Relaxed crystal structures

Mg3(BO3)F3 (P63/m), relaxed in r2SCAN:
{"group": "P6_3/m", "cell": {"a": 8.806, "c": 3.088}, "sites": [["Mg", "6h", 0.367, 0.0299, 0.25], ["B", "2c", "1/3", "2/3", 0.25], ["O", "6h", 0.1545, 0.6042, 0.25], ["F", "6h", 0.3, 0.2101, 0.25]]}
